Relaxed surfaces of Ca5Pt3 (I4/mcm)

Miller indices refer to the conventional cell with roughly a = 7.6 Å, c = 14.1 Å. A slab's termination, or an adsorbate's site, needn't be the most stable one. Unless it was free, the lattice is the bulk crystal's, which may come from another functional.

A (001) slab (20 Ca and 12 Pt atoms), relaxed in r2SCAN:
32
Lattice="7.5654 0 0 0 7.5654 0 0 0 29.1242" pbc="T T F"
Pt 0 0 8.201
Ca 2.401 1.27 9.056
Ca 6.295 2.401 9.056
Ca 1.27 5.164 9.056
Ca 5.164 6.295 9.056
Pt 4.707 0.973 11.013
Pt 0.973 2.858 11.013
Pt 6.593 4.707 11.013
Pt 2.858 6.593 11.013
Ca 0 0 11.069
Ca 3.783 3.783 11.18
Ca 2.465 1.29 13.042
Ca 6.275 2.465 13.042
Ca 1.29 5.101 13.042
Ca 5.101 6.275 13.042
Pt 3.783 3.783 14.49
Pt 0 0 14.635
Ca 5.073 1.318 16.082
Ca 1.318 2.492 16.082
Ca 6.247 5.073 16.082
Ca 2.492 6.247 16.082
Ca 0 0 17.944
Pt 2.81 0.925 18.111
Pt 6.641 2.81 18.111
Ca 3.783 3.783 18.055
Pt 0.925 4.755 18.111
Pt 4.755 6.641 18.111
Ca 5.053 1.382 20.068
Ca 1.382 2.513 20.068
Ca 6.184 5.053 20.068
Ca 2.513 6.184 20.068
Pt 3.783 3.783 20.923

A (001) slab (20 Ca and 12 Pt atoms), relaxed in r2SCAN with the first 16 atoms held:
32
Lattice="7.5654 0 0 0 7.5654 0 0 0 27.5965" pbc="T T F"
Ca 0 0 11.036
Pt 2.828 0.955 11.036
Pt 6.611 2.828 11.036
Ca 3.783 3.783 11.036
Pt 0.955 4.737 11.036
Pt 4.737 6.611 11.036
Ca 5.095 1.312 13.034
Ca 1.312 2.471 13.034
Ca 6.253 5.095 13.034
Ca 2.471 6.253 13.034
Pt 0 0 14.562
Pt 3.783 3.783 14.562
Ca 2.471 1.312 16.09
Ca 6.253 2.471 16.09
Ca 1.312 5.095 16.09
Ca 5.095 6.253 16.09
Pt 0 0 8.21
Pt 3.783 3.783 8.21
Ca 5.136 1.354 8.983
Ca 1.354 2.429 8.983
Ca 6.212 5.136 8.983
Ca 2.429 6.212 8.983
Ca 0 0 17.918
Ca 3.783 3.783 17.918
Pt 4.745 0.963 18.167
Pt 0.963 2.82 18.167
Pt 6.603 4.745 18.167
Pt 2.82 6.603 18.167
Ca 2.475 1.307 20.031
Ca 6.258 2.475 20.031
Ca 1.307 5.09 20.031
Ca 5.09 6.258 20.031

A (112) slab (30 Ca and 18 Pt atoms), relaxed in r2SCAN:
48
Lattice="8.8515 0 0 0 10.6991 0 0 0 27.8061" pbc="T T F"
Ca 7.32 6.632 7.865
Ca 6.565 10.378 7.857
Ca 2.86 6.173 8.359
Ca 2.534 9.953 8.423
Pt 5.044 8.162 8.69
Ca 6.765 2.933 9.429
Pt 4.218 1.314 9.548
Ca 1.399 2.732 9.73
Pt 4.046 3.986 9.75
Pt 8.521 0.281 9.937
Pt 8.525 5.292 10.014
Pt 3.167 8.097 10.633
Ca 5.567 6.175 10.883
Ca 0.206 8.129 11.003
Ca 5.575 9.971 10.988
Ca 2.293 0.083 11.694
Ca 2.26 5.425 11.663
Ca 4.432 2.727 12.311
Ca 8.017 0.932 12.772
Pt 1.553 2.755 12.772
Ca 7.987 4.609 12.819
Ca 3.451 8.091 13.592
Pt 5.195 0.065 13.903
Pt 5.195 5.447 13.903
Pt 0.769 6.782 13.903
Pt 0.769 9.446 13.903
Ca 6.939 8.091 14.214
Ca 2.373 0.932 15.034
Pt 8.837 2.755 15.034
Ca 2.402 4.609 14.987
Ca 5.957 2.727 15.495
Ca 8.096 0.083 16.113
Ca 8.129 5.425 16.143
Ca 1.332 8.129 16.803
Ca 4.815 9.971 16.818
Ca 4.823 6.175 16.923
Pt 7.222 8.097 17.173
Pt 1.864 5.292 17.792
Pt 1.868 0.281 17.869
Ca 0.139 2.732 18.076
Pt 6.344 3.986 18.056
Pt 6.172 1.314 18.258
Ca 3.624 2.933 18.377
Pt 5.345 8.162 19.116
Ca 7.529 6.173 19.447
Ca 7.856 9.953 19.383
Ca 3.069 6.632 19.941
Ca 3.824 10.378 19.949

A (114) slab (40 Ca and 24 Pt atoms), relaxed in r2SCAN with the first 24 atoms held:
64
Lattice="10.6991 0 0 5.3495 12.8141 0 0 0 27.1891" pbc="T T F"
Pt 13.374 11.123 11.38
Ca 8.024 7.346 11.475
Ca 8.024 1.198 11.868
Pt 6.674 9.995 12.123
Pt 9.374 9.995 12.123
Ca 2.675 5.978 12.377
Ca 8.024 12.644 12.77
Pt 13.374 8.868 12.866
Ca 6.169 4.429 13.398
Ca 9.88 4.429 13.398
Pt 5.35 1.355 13.595
Pt 10.699 1.355 13.595
Ca 5.35 7.762 13.595
Ca 10.699 7.762 13.595
Ca 11.518 11.095 13.791
Ca 15.229 11.095 13.791
Pt 8.024 6.656 14.324
Ca 2.675 2.88 14.419
Ca 8.024 9.546 14.812
Pt 4.025 5.529 15.067
Pt 12.024 5.529 15.067
Ca 8.024 1.512 15.321
Ca 13.374 8.178 15.714
Pt 8.024 4.402 15.81
Ca 0.757 1.505 7.64
Ca 4.535 0.873 7.702
Ca 5.086 4.733 8.311
Pt 10.678 10.944 8.28
Ca 12.104 5.527 8.621
Ca 13.237 12.078 8.55
Pt 2.824 3.099 8.674
Pt 6.642 2.052 9.216
Pt 9.285 1.689 9.351
Ca 8.108 10.589 9.427
Ca 8.371 4.393 9.742
Pt 2.596 0.664 9.909
Ca 11.464 8.956 10.375
Ca 4.521 8.686 10.46
Ca 5.332 12.305 10.711
Ca 10.701 12.342 10.731
Ca 11.501 2.831 10.891
Ca 4.553 2.811 10.995
Pt 5.504 5.827 10.956
Pt 10.642 5.891 11.011
Pt 10.755 9.633 16.179
Pt 5.194 9.695 16.233
Ca 6.145 12.713 16.194
Ca 9.895 12.693 16.297
Ca 5.367 3.219 16.478
Ca 10.697 3.183 16.458
Ca 6.179 6.838 16.729
Ca 9.935 6.568 16.812
Pt 2.753 2.045 17.281
Ca 13.024 11.132 17.449
Pt 6.762 1.022 17.837
Ca 2.591 4.935 17.761
Pt 9.406 0.659 17.972
Pt 7.875 12.424 18.514
Ca 8.162 3.445 18.639
Ca 9.291 9.994 18.568
Pt 10.721 4.581 18.909
Ca 5.611 10.79 18.877
Ca 4.593 1.202 19.55
Ca 0.815 1.836 19.487

A (101) slab (40 Ca and 24 Pt atoms), relaxed in r2SCAN:
64
Lattice="8.8515 0 0 -2.3854 13.6795 0 0 0 28.3537" pbc="T T F"
Ca -1.94 12.875 7.62
Ca 7.571 3.365 7.871
Ca 1.863 10.397 7.878
Pt 1.321 4.31 8.395
Pt 4.65 11.272 8.492
Ca 5.55 0.003 8.789
Ca 0.055 6.812 8.764
Ca 5.239 8.577 9.358
Pt 0.388 12.449 9.491
Ca 2.048 1.762 9.562
Pt 6.315 5.508 9.564
Pt 8.03 1.291 9.763
Pt 2.347 8.386 9.907
Ca 3.232 5.493 10.198
Ca 6.355 12.18 10.745
Ca -0.011 4.161 10.882
Ca 3.186 11.004 10.932
Ca -0.04 9.81 11.043
Ca 5.62 2.979 11.093
Pt 0.865 6.935 11.641
Pt 6.437 0.14 11.661
Ca 6.771 6.681 12.096
Ca 1.12 13.523 12.135
Pt 2.773 2.851 12.506
Pt 6.008 9.709 12.537
Ca -0.029 1.442 12.921
Ca 3.218 8.243 12.896
Pt 7.233 3.869 13.382
Pt 1.602 10.706 13.365
Ca 1.122 5.11 13.971
Ca 4.333 11.982 13.98
Ca 5.611 1.535 14.193
Ca 0.008 8.361 14.161
Ca 4.497 4.786 14.383
Ca -1.1 11.594 14.374
Pt 7.237 6.028 14.972
Pt 1.631 12.869 14.989
Ca 5.648 8.454 15.432
Ca 2.401 1.653 15.458
Pt 8.462 0.187 15.817
Pt 2.845 7.045 15.848
Ca 2.113 10.053 16.218
Ca 7.7 3.215 16.257
Pt 4.754 2.962 16.713
Pt -0.818 9.756 16.693
Ca 5.659 0.086 17.311
Ca -0.002 6.917 17.261
Ca 0.047 12.572 17.422
Ca 5.629 5.735 17.472
Ca 5.729 11.396 17.609
Ca 2.386 4.403 18.156
Pt 3.271 1.511 18.447
Pt 6.44 8.605 18.59
Pt -0.696 4.388 18.79
Ca 3.571 8.135 18.792
Pt 2.845 11.127 18.863
Ca 0.38 1.319 18.995
Ca 5.564 3.084 19.59
Ca 0.069 9.893 19.565
Pt -1.417 12.304 19.862
Pt 4.298 5.586 19.959
Ca 6.899 6.531 20.483
Ca 1.37 13.178 20.476
Ca 5.173 10.701 20.734
